Relaxed structures: P-4m2 AlInP2(112) [zincblende (110)] on P-3m1 SnSe2(0001)

3 cells of AlInP2(112) on 11 of SnSe2(0001), with [20-1] along [5-4-10]; the film is strained by +4.6% and −1.6% in the plane and −0.3% along its normal. The learned potential PET-MAD placed the film on the substrate, for up to three pairs of terminations. DFT then relaxed up to 6 Å on each side of the interface, with the rest of the substrate held and the rest of the film rigid, and the same atoms of each slab alone.

The strained slab of P-4m2 AlInP2(112) [zincblende (110)] alone (27 Al, 27 In and 54 P atoms), relaxed in r2SCAN+rVV10:
108
Lattice="-1.9172 9.9623 0 -13.4208 -3.3208 0 0 0 30.24" pbc="T T F"
P -12.722 -0.813 6.872
P -4.414 4.722 6.872
P -9.527 6.936 6.872
P -6.107 1.153 7.014
P -11.22 3.367 7.014
P -2.912 8.902 7.014
In -5.824 -1.329 7.487
In -10.936 0.884 7.487
In -2.628 6.419 7.487
Al -12.554 -3.057 7.586
Al -4.246 2.478 7.587
Al -9.359 4.692 7.586
In -13.943 -0.134 9.016
P -2.598 1.68 9.049
P -7.711 3.893 9.049
In -5.635 5.401 9.016
P -12.823 6.107 9.049
In -10.748 7.614 9.016
Al -7.218 1.516 9.071
Al -12.331 3.729 9.071
Al -4.023 9.264 9.071
P -9.232 0.199 9.214
P -14.345 2.413 9.214
P -6.037 7.948 9.214
P -5.96 0.866 11.026
P -11.073 3.079 11.026
P -2.765 8.614 11.026
Al -10.578 0.692 11.139
In -3.892 2.389 11.145
In -9.005 4.603 11.145
Al -2.27 6.227 11.139
In -14.117 6.817 11.145
Al -7.383 8.44 11.139
P -12.62 -0.601 11.176
P -4.312 4.934 11.176
P -9.425 7.147 11.176
P -9.303 0.037 13.036
P -14.416 2.251 13.036
P -6.108 7.785 13.036
Al -13.918 -0.132 13.12
In -7.231 1.542 13.119
In -12.344 3.756 13.119
Al -5.61 5.403 13.12
Al -10.723 7.616 13.12
In -4.036 9.29 13.119
P -2.517 1.873 13.203
P -7.63 4.087 13.203
P -12.742 6.301 13.203
P -12.654 -0.783 15.034
P -4.346 4.752 15.034
P -9.458 6.966 15.034
In -10.582 0.722 15.117
Al -3.848 2.369 15.119
Al -8.961 4.583 15.119
In -2.274 6.257 15.117
Al -14.074 6.797 15.119
In -7.387 8.471 15.117
P -5.868 1.054 15.201
P -10.98 3.267 15.201
P -2.672 8.802 15.201
P -2.584 1.719 17.033
P -7.697 3.933 17.033
P -12.809 6.146 17.033
In -13.933 -0.097 17.116
Al -7.199 1.55 17.117
Al -12.312 3.764 17.117
In -5.625 5.438 17.116
In -10.737 7.651 17.116
Al -4.004 9.298 17.117
P -9.219 0.234 17.2
P -14.331 2.448 17.2
P -6.023 7.983 17.2
Al -10.555 0.733 19.099
P -5.969 0.901 19.052
In -3.895 2.408 19.078
P -11.082 3.115 19.052
In -9.008 4.622 19.078
Al -2.247 6.268 19.099
In -14.12 6.836 19.078
Al -7.36 8.482 19.099
P -2.774 8.649 19.052
P -12.589 -0.576 19.217
P -4.281 4.959 19.217
P -9.393 7.173 19.217
P -9.275 0.069 21.023
P -14.388 2.283 21.023
P -6.08 7.817 21.023
Al -13.923 -0.098 21.171
In -7.214 1.588 21.198
P -2.514 1.915 21.176
In -12.326 3.802 21.198
P -7.627 4.128 21.176
Al -5.615 5.437 21.171
P -12.739 6.342 21.176
Al -10.728 7.651 21.171
In -4.018 9.336 21.198
Al -12.502 -2.94 22.658
In -5.824 -1.322 22.724
In -10.937 0.892 22.724
Al -4.194 2.595 22.658
Al -9.306 4.809 22.658
In -2.629 6.427 22.724
P -12.871 -0.676 23.215
P -4.563 4.859 23.215
P -9.675 7.073 23.215
P -5.91 1.142 23.358
P -11.023 3.356 23.358
P -2.715 8.89 23.358
